Relaxed structures from a DFT study of interstitial H in amorphous InGaZnO4

They can include metastable forms and reference structures, such as a clean host or a free molecule. Learned potentials proposed many of the starting structures, and made any amorphous part.

A periodic cell (Ga24HIn24O96Zn24, charge -1), relaxed in r2SCAN:
169
Lattice="12.9342 0 0 0 12.9342 0 0 0 12.9342" pbc="T T T"
O 8.359 10.731 0.002
O 1.023 1.435 0.093
O 2.245 4.392 0.072
O 0.442 11.299 0.119
O 11.593 8.575 0.242
In 7.754 8.758 0.309
In 10.167 11.866 0.351
In 10.17 3.977 0.482
O 5.313 11.225 0.459
O 12.426 3.74 0.668
O 8.218 5.244 0.74
Zn 3.948 3.758 0.909
O 0.985 6.774 0.859
O 10.796 6.013 0.954
Zn 7.044 3.666 1.138
O 2.634 9.515 1.094
O 8.626 2.557 1.193
Zn 7.038 11.432 1.312
O 11.009 0.426 1.483
O 4.54 7.498 1.583
Ga 1.564 10.962 1.566
Zn 2.144 1.313 1.669
Zn 12.166 2.025 1.701
Zn 12.575 5.638 1.668
In 4.616 9.748 1.772
O 2.745 12.391 1.792
O 9.087 8.106 1.889
Ga 10.806 8.871 1.882
In 2.407 7.585 2.028
O 6.679 9.511 2.029
Ga 8.913 6.263 2.113
O 10.463 10.661 2.233
O 7.964 12.708 2.249
O 5.561 3.959 2.368
O 3.058 2.795 2.563
In 9.363 1.355 2.747
O 10.759 3.004 2.742
O 0.459 0.994 2.843
Zn 11.97 12.287 2.896
In 5.234 5.954 2.976
O 0.438 10.916 3.007
O 5.224 0.506 3.105
O 7.238 6.536 3.197
O 11.81 8.029 3.16
O 3.068 5.915 3.265
Ga 3.716 12.416 3.349
Zn 4.911 2.417 3.353
O 0.082 4.958 3.398
Zn 7.429 8.565 3.553
In 1.948 4.148 3.702
O 9.703 5.744 3.719
O 4.159 10.65 3.67
O 2.26 8.682 3.756
Ga 6.9 12.896 3.82
O 10.429 12.921 4.142
O 7.777 1.523 4.236
In 11.28 4.228 4.323
In 0.297 9.236 4.302
In 9.656 10.926 4.372
O 7.477 11.237 4.494
Ga 0.98 1.043 4.575
O 2.765 0.358 4.706
O 9.02 8.848 4.733
In 10.643 7.469 4.809
Zn 7.889 5.54 4.852
O 1.07 2.794 5.056
Zn 2.34 6.75 5.076
Ga 3.291 9.624 5.087
O 5.424 5.939 5.165
O 6.221 8.832 5.166
O 11.518 9.969 5.197
O 5.052 2.764 5.329
O 0.538 7.356 5.372
O 12.818 0.13 5.714
O 2.781 4.792 5.758
Ga 6.218 10.794 5.814
O 5.926 12.85 5.793
O 11.001 2.816 5.889
O 8.024 3.923 5.901
Ga 4.607 4.49 5.967
O 11.035 5.657 5.952
O 3.532 7.974 5.958
O 1.648 10.111 6.03
In 7.088 2.014 6.115
In 10.766 0.649 6.18
Ga 5.283 7.583 6.157
In 4.128 0.904 6.268
O 4.419 10.552 6.319
Zn 7.967 8.535 6.411
O 7.961 6.608 6.481
O 9.952 11.54 6.506
Zn 0.986 11.897 6.65
Ga 9.57 3.51 6.838
In 1.478 3.441 6.964
In 12.632 6.534 7.028
O 10.897 8.06 6.989
Ga 11.123 9.992 7.022
O 8.957 1.692 7.129
O 7.252 10.131 7.292
O 2.739 12.553 7.468
O 3.284 2.432 7.596
Zn 9.698 6.549 7.608
O 5.382 4.603 7.656
Ga 1.248 9.382 7.747
O 5.851 1.651 7.944
O 12.755 10.689 7.903
Zn 8.67 11.295 7.931
O 0.528 4.91 7.98
O 5.652 7.67 7.988
Ga 3.722 11.056 7.958
O 0.651 1.85 8.063
O 9.667 4.672 8.29
O 0.705 7.789 8.325
In 6.97 6.03 8.386
O 10.977 0.495 8.547
Ga 4.813 3.077 8.496
Zn 2.185 0.988 8.771
O 8.468 7.513 8.825
O 2.67 9.828 8.818
O 10.237 10.243 8.766
O 5.222 11.349 8.902
Zn 6.094 0.103 9.044
Zn 9.139 1.231 9.04
In 6.147 9.386 9.129
O 7.997 12.605 9.14
Ga 12.289 1.615 9.318
In 11.612 11.62 9.6
Zn 0.317 4.441 9.821
O 11.69 3.23 9.922
Ga 9.975 4.015 10.035
Zn 0.134 7.569 10.129
In 9.516 8.722 10.103
O 8.803 2.637 10.223
O 4.477 3.325 10.24
O 0.05 0.114 10.269
O 7.028 5.264 10.272
O 7.763 9.892 10.297
O 2.964 0.758 10.453
O 11.23 7.607 10.529
O 1.418 3.08 10.774
O 4.894 9.538 10.894
O 0.589 5.917 11.009
O 0.757 9.196 11.014
In 2.811 9.241 10.978
Ga 3.135 2.454 11.139
In 7.914 11.77 11.104
O 5.931 12.694 11.161
Zn 5.92 4.14 11.309
O 9.972 5.192 11.45
O 11.08 10.844 11.504
O 2.942 11.25 11.634
Ga 4.77 11.278 11.622
Zn 7.967 6.083 11.749
In 1.495 12.742 11.759
O 9.23 0.174 11.867
O 3.206 7.269 11.885
O 9.082 7.751 11.979
Zn 8.633 1.995 12.119
Ga 10.751 6.915 12.198
Ga 12.498 9.857 12.227
Zn 5.502 1.253 12.291
H 10.39 2.578 12.271
O 6.725 2.676 12.326
Ga 1.836 6.055 12.309
O 6.482 7.472 12.285
Ga 0.854 3.225 12.536
Ga 4.856 6.864 12.699
O 3.852 2.041 12.808
O 5.013 5.057 12.811

A periodic cell (Ga24HIn24O96Zn24, charge -1), relaxed in HSE06:
169
Lattice="12.9342 0 0 0 12.9342 0 0 0 12.9342" pbc="T T T"
O 1.056 1.427 0.081
O 2.226 4.408 0.095
O 0.467 11.289 0.118
O 11.586 8.595 0.255
In 7.761 8.748 0.323
In 10.159 11.862 0.344
In 10.16 3.992 0.461
O 5.312 11.205 0.471
O 12.423 3.713 0.664
O 8.226 5.252 0.742
Zn 3.936 3.759 0.898
O 10.812 6.001 0.937
O 1.001 6.774 0.869
Zn 7.047 3.672 1.127
O 2.648 9.513 1.125
O 8.637 2.571 1.193
Zn 7.051 11.412 1.318
O 10.989 0.413 1.482
Zn 12.595 5.601 1.645
O 4.538 7.49 1.598
Ga 1.569 10.954 1.574
Zn 2.12 1.302 1.69
Zn 12.135 2.025 1.718
In 4.622 9.741 1.783
O 2.735 12.387 1.816
O 9.089 8.09 1.883
Ga 10.798 8.879 1.891
In 2.412 7.585 2.038
O 6.68 9.5 2.031
Ga 8.898 6.257 2.127
O 10.434 10.663 2.233
O 7.926 12.734 2.244
O 5.552 3.965 2.359
O 3.042 2.798 2.568
In 9.346 1.352 2.74
O 10.742 2.987 2.77
O 0.441 0.995 2.854
Zn 11.955 12.277 2.892
In 5.227 5.946 2.98
O 0.421 10.896 2.995
O 5.213 0.507 3.133
O 7.227 6.526 3.203
O 11.783 8.047 3.184
O 3.065 5.912 3.267
Zn 4.894 2.425 3.352
O 0.075 4.926 3.392
Ga 3.715 12.409 3.359
Zn 7.425 8.554 3.559
In 1.946 4.15 3.708
O 9.694 5.743 3.725
O 4.147 10.641 3.666
O 2.243 8.678 3.76
Ga 6.894 12.904 3.825
O 10.411 12.91 4.147
O 7.777 1.519 4.246
In 11.271 4.226 4.32
In 0.285 9.231 4.304
In 9.657 10.925 4.393
O 7.478 11.251 4.505
Ga 0.975 1.051 4.579
O 2.759 0.359 4.706
O 9.026 8.852 4.73
In 10.631 7.463 4.812
Zn 7.887 5.534 4.867
O 1.097 2.793 5.065
Zn 2.346 6.752 5.077
Ga 3.281 9.62 5.083
O 5.412 5.945 5.163
O 6.23 8.831 5.173
O 11.53 9.994 5.206
O 5.056 2.772 5.33
O 0.543 7.356 5.37
O 12.816 0.149 5.724
O 2.784 4.788 5.754
Ga 6.22 10.801 5.819
O 5.912 12.852 5.805
O 10.995 2.811 5.877
O 8.03 3.912 5.914
O 11.049 5.665 5.936
O 3.541 7.976 5.949
Ga 4.606 4.494 5.968
O 1.647 10.106 6.036
In 7.094 2.014 6.115
In 10.761 0.646 6.166
In 4.125 0.912 6.246
Ga 5.285 7.588 6.155
O 4.419 10.545 6.306
Zn 7.965 8.536 6.403
O 7.941 6.605 6.496
O 9.958 11.538 6.519
Zn 0.974 11.889 6.638
Ga 9.575 3.49 6.841
In 1.492 3.441 6.964
In 12.639 6.532 7.011
O 10.884 8.059 6.969
Ga 11.127 9.988 7.025
O 8.966 1.676 7.116
O 7.254 10.135 7.288
O 2.74 12.552 7.449
O 3.299 2.425 7.577
Zn 9.694 6.522 7.598
O 5.37 4.618 7.656
Ga 1.24 9.385 7.75
O 5.879 1.667 7.94
O 12.755 10.691 7.906
Ga 3.713 11.055 7.935
O 0.548 4.918 7.959
O 5.658 7.699 7.987
Zn 8.679 11.278 7.951
O 0.668 1.876 8.085
O 9.716 4.648 8.283
O 0.664 7.804 8.316
In 6.946 6.059 8.4
Ga 4.824 3.077 8.478
O 10.991 0.495 8.557
Zn 2.197 0.98 8.756
O 8.49 7.477 8.834
O 2.669 9.829 8.808
O 10.256 10.235 8.779
O 5.217 11.357 8.864
Zn 6.106 0.097 9.024
Zn 9.146 1.225 9.031
In 6.136 9.419 9.119
O 8.004 12.602 9.151
Ga 12.3 1.614 9.322
In 11.615 11.625 9.599
Zn 0.351 4.44 9.807
O 11.717 3.23 9.932
Ga 10.004 4.009 10.036
Zn 0.131 7.575 10.134
In 9.51 8.706 10.09
O 8.836 2.633 10.217
O 4.482 3.297 10.22
O 0.056 0.107 10.266
O 6.997 5.286 10.268
O 7.776 9.904 10.252
O 2.948 0.75 10.45
O 11.231 7.636 10.559
O 1.44 3.097 10.791
O 4.89 9.558 10.871
O 0.627 5.925 10.989
O 0.77 9.191 11.03
In 2.816 9.25 10.966
Ga 3.14 2.439 11.129
In 7.904 11.76 11.102
O 5.93 12.675 11.168
Zn 5.894 4.146 11.299
O 9.962 5.203 11.434
O 11.108 10.878 11.515
O 2.942 11.248 11.636
Ga 4.765 11.274 11.645
Zn 7.966 6.093 11.735
In 1.492 12.733 11.754
O 9.196 0.159 11.889
O 3.212 7.287 11.891
O 9.073 7.763 11.973
Zn 8.635 1.994 12.115
Ga 10.738 6.93 12.209
Ga 12.503 9.86 12.231
Zn 5.52 1.263 12.275
H 10.405 2.602 12.261
O 6.732 2.691 12.316
Ga 1.844 6.067 12.309
O 6.477 7.488 12.309
Ga 0.869 3.217 12.546
Ga 4.854 6.87 12.707
O 3.872 2.055 12.786
O 4.996 5.068 12.799
O 8.353 10.715 12.924

A periodic cell (Ga24HIn24O96Zn24, charge -1), relaxed in r2SCAN:
169
Lattice="12.9342 0 0 0 12.9342 0 0 0 12.9342" pbc="T T T"
O 3.768 1.926 0.021
O 0.997 1.405 0.131
O 0.488 11.297 0.117
In 7.538 8.57 0.282
O 11.506 8.666 0.262
O 5.233 11.828 0.266
O 1.98 4.477 0.47
In 10.152 4.17 0.685
Zn 3.91 3.714 0.946
O 11.064 6.031 0.881
O 8.865 2.555 0.962
O 8.244 5.192 1.006
O 1.087 7.12 0.974
O 2.891 9.663 1.087
Zn 8.856 11.578 1.148
Zn 7.114 3.592 1.181
O 10.985 0.294 1.383
O 4.685 7.179 1.48
Zn 2.271 1.297 1.624
Zn 12.213 1.817 1.607
Ga 1.599 10.941 1.573
In 4.773 10.427 1.675
O 8.964 8.061 1.89
Ga 10.632 8.898 1.86
O 6.47 9.347 1.934
O 2.773 12.355 1.905
Zn 12.557 6.453 2.045
In 2.744 7.732 1.99
O 7.932 12.867 2.12
Ga 8.704 6.297 2.349
O 5.626 3.938 2.394
O 10.213 10.617 2.392
O 3.089 2.815 2.617
O 10.903 3.004 2.579
In 9.421 1.349 2.68
Zn 11.798 12.064 2.74
O 0.548 0.998 2.796
O 0.339 10.806 2.909
In 5.233 5.891 3.046
O 5.2 0.542 3.074
O 11.723 7.985 3.097
O 0.057 5.012 3.237
O 3.072 5.976 3.324
Zn 4.927 2.446 3.406
O 7.177 6.568 3.427
Zn 7.27 8.675 3.533
Ga 3.676 12.519 3.505
In 1.903 4.206 3.607
O 2.295 8.757 3.724
Ga 6.908 12.895 3.663
O 9.699 5.711 3.786
O 4.233 10.778 3.756
O 10.41 12.865 4.099
O 7.782 1.53 4.179
In 11.377 4.185 4.27
In 0.301 9.188 4.276
O 7.405 11.225 4.397
In 9.575 10.865 4.464
Ga 0.905 1.126 4.553
O 8.929 8.783 4.72
O 2.716 0.485 4.793
In 10.601 7.43 4.872
O 0.887 2.911 4.991
Zn 7.84 5.559 5.029
Zn 2.329 6.751 5.054
Ga 3.311 9.646 5.077
O 6.119 8.833 5.181
O 11.448 9.738 5.189
O 5.395 5.932 5.263
O 5.064 2.769 5.362
O 0.516 7.338 5.355
O 12.816 0.149 5.712
O 10.906 2.738 5.737
O 2.742 4.768 5.735
Ga 6.158 10.864 5.783
O 5.891 12.848 5.764
O 11.131 5.559 5.908
O 7.984 3.931 6.032
Ga 4.552 4.466 6.003
O 3.45 7.993 6.011
O 1.645 10.101 5.983
In 10.746 0.586 6.14
In 7.098 1.971 6.08
Ga 5.195 7.588 6.199
Zn 7.846 8.536 6.342
In 4.132 0.91 6.353
O 4.39 10.548 6.369
O 9.945 11.459 6.518
Zn 0.999 11.881 6.59
O 8.008 6.642 6.66
Ga 9.6 3.466 6.818
In 1.47 3.454 6.925
In 12.631 6.478 7.041
Ga 11.107 9.847 7.014
O 8.958 1.656 7.136
O 10.831 7.912 7.054
O 7.196 10.146 7.239
O 2.701 12.544 7.482
O 3.269 2.437 7.61
O 5.28 4.607 7.703
Ga 1.308 9.307 7.696
Zn 9.68 6.48 7.839
O 12.772 10.588 7.78
O 5.861 1.623 7.891
O 0.564 4.9 8.043
O 5.653 7.659 8.016
Ga 3.674 11.06 7.998
Zn 8.665 11.156 8.033
O 0.637 1.949 8.082
O 9.85 4.529 8.33
O 0.668 7.768 8.33
In 6.868 5.944 8.412
O 11.027 0.454 8.471
Ga 4.818 3.029 8.504
O 10.279 10.113 8.721
Zn 2.096 0.938 8.811
O 2.683 9.762 8.827
Zn 9.182 1.153 9.017
O 5.165 11.389 8.954
Zn 6.173 0.143 9.078
In 6.055 9.415 9.117
O 8.074 12.547 9.209
Ga 12.296 1.555 9.313
O 8.499 7.104 9.281
In 11.747 11.535 9.403
O 0.336 0.001 9.943
Zn 0.464 4.392 9.875
O 7.822 9.902 10.018
O 11.796 3.142 10.131
Ga 10.028 3.919 10.092
O 7.08 4.882 10.162
Zn 0.168 7.516 10.164
In 9.539 8.722 10.184
O 4.631 3.125 10.263
O 9.029 2.42 10.412
O 3.008 0.68 10.452
O 11.24 7.542 10.543
O 1.679 3.155 10.873
O 4.948 9.602 10.965
O 5.985 12.797 11.028
O 0.57 5.869 11.122
O 0.803 9.078 11.136
In 2.861 9.183 11.088
Ga 3.323 2.303 11.194
Zn 8.056 6.174 11.22
In 7.823 11.642 11.179
O 11.224 10.871 11.298
Zn 6.021 3.897 11.384
Ga 4.718 11.456 11.393
O 9.918 5.039 11.542
O 2.909 11.223 11.54
In 1.483 12.712 11.705
H 11.782 3.014 11.881
O 3.193 7.19 11.926
O 6.457 7.256 12.032
O 9.078 7.676 12.018
Zn 8.342 1.818 12.136
In 11.063 0.093 12.166
Ga 10.776 6.92 12.227
Ga 12.489 9.872 12.225
O 8.962 0.003 12.281
Ga 1.727 6.119 12.493
O 6.543 2.423 12.596
Ga 0.981 3.197 12.564
Ga 4.869 6.644 12.62
O 4.879 4.832 12.66
O 8.304 10.384 12.748
O 12.033 3.269 12.813
Zn 5.474 0.82 12.889

A periodic cell (Ga24HIn24O96Zn24, charge -1), relaxed in HSE06:
169
Lattice="12.9342 0 0 0 12.9342 0 0 0 12.9342" pbc="T T T"
O 3.779 1.938 0.008
O 1.028 1.395 0.102
O 0.515 11.289 0.118
In 7.551 8.574 0.286
O 11.511 8.709 0.289
O 5.194 11.829 0.304
O 1.979 4.47 0.433
In 10.131 4.197 0.632
O 11.086 6.03 0.848
O 8.882 2.564 0.937
Zn 3.892 3.719 0.936
O 8.253 5.191 1.031
O 1.103 7.088 0.981
O 2.899 9.667 1.134
Zn 8.877 11.615 1.119
Zn 7.113 3.59 1.168
O 10.978 0.306 1.383
O 4.656 7.157 1.499
Zn 2.251 1.313 1.63
Zn 12.173 1.849 1.639
Ga 1.605 10.947 1.587
In 4.781 10.406 1.693
O 8.979 8.046 1.876
Ga 10.632 8.906 1.894
O 6.455 9.312 1.934
O 2.745 12.376 1.934
In 2.733 7.729 2.002
Zn 12.562 6.424 2.05
O 7.943 12.884 2.119
O 5.635 3.94 2.404
Ga 8.688 6.299 2.371
O 10.195 10.618 2.405
O 3.08 2.838 2.622
O 10.855 3.024 2.602
In 9.412 1.367 2.674
Zn 11.77 12.053 2.729
O 0.547 1.073 2.802
O 0.326 10.802 2.906
In 5.218 5.877 3.05
O 5.203 0.546 3.1
O 11.725 7.975 3.104
O 0.046 4.984 3.257
O 3.062 5.965 3.337
Zn 4.915 2.457 3.412
O 7.158 6.558 3.433
Zn 7.248 8.66 3.542
Ga 3.682 12.52 3.506
In 1.897 4.204 3.639
Ga 6.917 12.906 3.648
O 2.285 8.753 3.728
O 4.221 10.777 3.744
O 9.688 5.735 3.806
O 10.393 12.865 4.102
O 7.779 1.53 4.183
In 11.336 4.207 4.273
In 0.301 9.189 4.275
O 7.397 11.251 4.41
In 9.56 10.875 4.47
Ga 0.919 1.139 4.554
O 8.93 8.794 4.709
O 2.723 0.484 4.794
In 10.6 7.45 4.875
O 0.938 2.905 5.03
Zn 7.824 5.545 5.044
Zn 2.341 6.753 5.069
Ga 3.307 9.646 5.07
O 6.123 8.834 5.192
O 11.448 9.723 5.183
O 5.38 5.936 5.264
O 5.062 2.775 5.37
O 0.527 7.347 5.356
O 12.822 0.161 5.701
O 10.905 2.743 5.729
O 2.746 4.775 5.758
Ga 6.16 10.883 5.798
O 5.878 12.86 5.8
O 11.131 5.588 5.903
O 7.986 3.901 6.021
Ga 4.551 4.47 6.015
O 3.462 8.002 6.007
O 1.643 10.102 5.979
In 10.758 0.587 6.12
In 7.091 1.953 6.08
Ga 5.199 7.591 6.202
In 4.126 0.922 6.35
Zn 7.846 8.532 6.33
O 4.387 10.553 6.346
O 9.962 11.453 6.508
Zn 0.997 11.884 6.581
O 7.976 6.633 6.667
Ga 9.588 3.426 6.815
In 1.487 3.455 6.952
In 12.64 6.483 7.023
O 10.814 7.914 7.047
Ga 11.109 9.843 7.009
O 8.967 1.619 7.108
O 7.21 10.149 7.228
O 2.703 12.544 7.471
O 3.287 2.436 7.605
O 5.281 4.616 7.708
Ga 1.3 9.313 7.687
Zn 9.673 6.426 7.789
O 12.767 10.59 7.771
O 5.886 1.634 7.908
O 0.565 4.911 8.025
O 5.66 7.684 8.02
Ga 3.673 11.057 7.973
Zn 8.679 11.151 8.023
O 0.651 1.971 8.12
O 9.854 4.486 8.317
O 0.638 7.785 8.316
In 6.847 5.97 8.435
O 11.049 0.447 8.466
Ga 4.834 3.032 8.501
O 10.288 10.111 8.719
Zn 2.094 0.914 8.816
O 2.679 9.764 8.806
O 5.178 11.379 8.895
Zn 9.194 1.123 8.996
Zn 6.171 0.128 9.082
In 6.063 9.442 9.107
O 8.075 12.528 9.207
Ga 12.307 1.541 9.338
O 8.531 7.064 9.262
In 11.753 11.535 9.396
Zn 0.462 4.386 9.861
O 0.364 12.907 9.918
O 7.833 9.878 10.013
O 11.797 3.135 10.133
Ga 10.025 3.883 10.084
In 9.537 8.682 10.131
O 7.032 4.921 10.169
Zn 0.173 7.517 10.159
O 4.616 3.116 10.255
O 9.017 2.392 10.382
O 3.006 0.67 10.461
O 11.256 7.582 10.587
O 1.676 3.145 10.86
O 4.943 9.607 10.938
O 5.988 12.739 11.037
O 0.619 5.874 11.087
In 2.867 9.18 11.054
Ga 3.312 2.295 11.187
Zn 8.087 6.153 11.233
O 0.823 9.059 11.156
In 7.844 11.624 11.162
O 11.264 10.891 11.288
Zn 5.993 3.897 11.38
Ga 4.716 11.43 11.446
O 9.863 4.994 11.525
O 2.907 11.207 11.537
In 1.482 12.699 11.696
H 11.778 2.974 11.926
O 3.209 7.204 11.928
O 9.082 7.703 12.003
In 11.078 0.144 12.145
Zn 8.35 1.806 12.123
O 6.471 7.255 12.074
Ga 12.509 9.889 12.215
Ga 10.796 7.052 12.29
O 8.977 12.917 12.265
Ga 0.983 3.183 12.546
Ga 1.744 6.12 12.477
O 6.552 2.419 12.583
Ga 4.875 6.651 12.636
O 4.887 4.843 12.676
O 12.04 3.26 12.838
O 8.233 10.408 12.767
Zn 5.468 0.823 12.876

A periodic cell (Ga24HIn24O96Zn24, charge -1), relaxed in r2SCAN:
169
Lattice="12.9342 0 0 0 12.9342 0 0 0 12.9342" pbc="T T T"
O 1.068 1.332 0.015
O 8.602 10.844 0.039
O 0.373 11.212 0.095
O 12.027 3.19 0.158
O 1.989 4.348 0.22
In 7.789 8.876 0.207
In 10.541 11.638 0.244
O 11.641 8.46 0.287
O 5.389 11.3 0.339
In 10.173 4.027 0.611
O 8.226 5.231 0.817
O 8.759 2.481 0.906
Zn 3.837 3.768 0.885
O 1.007 6.91 0.916
O 10.861 6.007 0.969
Zn 7.074 3.652 1.135
O 2.682 9.571 1.095
Zn 7.132 11.539 1.194
O 10.976 0.311 1.426
Zn 2.201 1.32 1.578
Zn 12.148 1.886 1.587
O 4.628 7.568 1.615
Ga 1.556 10.97 1.56
In 4.672 9.873 1.704
O 2.752 12.387 1.776
O 9.06 8.133 1.857
Ga 10.784 8.829 1.886
O 6.734 9.618 1.945
Zn 12.471 6.305 2.021
In 2.526 7.644 2.009
Ga 8.835 6.319 2.17
O 10.562 10.607 2.281
O 7.867 12.818 2.269
O 5.642 3.976 2.403
O 3.079 2.803 2.537
In 9.36 1.297 2.667
O 10.721 2.974 2.65
O 0.463 0.982 2.784
Zn 11.983 12.271 2.942
In 5.262 5.958 2.994
O 0.455 10.897 3.02
O 5.211 0.535 3.123
O 11.82 7.923 3.134
O 3.099 5.923 3.229
Zn 4.928 2.446 3.345
O 0.039 4.92 3.25
O 7.237 6.613 3.255
Ga 3.711 12.435 3.349
Zn 7.414 8.672 3.503
In 1.924 4.179 3.603
O 4.161 10.664 3.643
O 9.718 5.773 3.712
O 2.258 8.664 3.763
Ga 6.883 12.925 3.88
O 10.441 12.918 4.115
In 11.282 4.199 4.245
O 7.823 1.548 4.254
In 0.316 9.214 4.318
In 9.671 10.912 4.383
Ga 0.993 1.064 4.522
O 7.507 11.223 4.471
O 2.773 0.393 4.698
O 9.024 8.825 4.694
Zn 7.873 5.664 4.937
In 10.634 7.445 4.888
O 1.049 2.83 4.972
Zn 2.339 6.739 5.069
Ga 3.298 9.626 5.066
O 5.476 5.962 5.197
O 6.246 8.837 5.168
O 11.485 9.797 5.214
O 5.115 2.79 5.326
O 0.501 7.283 5.331
O 12.844 0.1 5.637
O 2.811 4.788 5.706
O 11.047 2.828 5.843
Ga 6.245 10.796 5.816
O 5.951 12.805 5.751
O 8.123 4.031 5.896
O 11.041 5.559 5.937
O 3.531 7.966 5.936
Ga 4.633 4.505 5.965
O 1.642 10.092 6.011
In 7.167 2.153 6.11
In 10.803 0.682 6.156
In 4.186 0.892 6.247
Ga 5.281 7.619 6.183
O 4.44 10.521 6.29
Zn 7.98 8.568 6.367
O 10.004 11.541 6.471
O 8.029 6.666 6.635
Zn 1.009 11.904 6.644
Ga 9.7 3.685 6.818
In 1.525 3.433 6.89
In 12.606 6.476 7.02
O 9.008 1.857 7.146
O 10.859 8.001 7.073
Ga 11.137 9.975 7.055
O 7.32 10.149 7.283
O 2.801 12.501 7.44
O 3.321 2.418 7.552
O 5.4 4.606 7.666
Ga 1.232 9.379 7.745
O 5.894 1.645 7.891
O 12.756 10.681 7.89
Zn 8.706 11.361 7.911
O 0.713 1.819 7.955
O 0.605 4.896 7.951
Zn 9.633 6.712 7.952
O 5.632 7.714 8.01
Ga 3.778 10.988 7.951
O 0.679 7.769 8.285
O 11.023 0.523 8.427
O 9.715 4.73 8.4
Ga 4.841 3.052 8.472
In 6.906 6.087 8.461
Zn 2.224 0.947 8.71
O 10.219 10.267 8.745
O 2.679 9.787 8.792
O 5.293 11.267 8.87
Zn 6.094 0.074 9.017
Zn 9.169 1.269 8.965
O 8.298 7.702 9.076
O 8.027 12.662 9.116
Ga 12.356 1.591 9.207
In 6.388 9.369 9.2
In 11.525 11.672 9.665
O 11.784 3.206 9.849
Zn 0.407 4.434 9.787
Ga 10.082 3.957 10.09
Zn 0.089 7.471 10.072
O 0.124 0.077 10.155
O 4.475 3.302 10.212
O 7.049 5.202 10.304
In 9.596 8.897 10.278
O 2.98 0.705 10.4
O 9.152 2.414 10.487
O 11.166 7.449 10.457
O 7.825 10.105 10.535
O 1.48 3.076 10.732
In 2.898 9.135 10.905
O 4.963 9.475 10.876
O 0.868 8.972 11.032
O 5.759 12.773 11.019
Ga 3.151 2.384 11.095
O 0.545 5.866 11.057
In 7.979 12.12 11.234
H 10.298 0.798 11.265
Zn 5.796 4.214 11.335
O 10.295 12.76 11.254
O 11.164 10.404 11.39
Ga 4.79 11.257 11.495
O 9.978 5.052 11.562
O 2.947 11.153 11.579
In 1.524 12.657 11.675
Zn 7.963 6.088 11.771
O 3.187 7.216 11.949
O 9.117 7.71 12.019
Zn 8.204 1.773 12.09
Ga 10.775 6.826 12.188
Ga 12.639 9.632 12.226
Zn 5.426 1.186 12.332
O 6.516 7.448 12.337
O 6.527 2.746 12.398
Ga 0.762 3.117 12.439
Ga 1.75 6.035 12.398
Ga 4.859 6.899 12.741
O 3.78 2.04 12.808
O 4.883 5.082 12.847
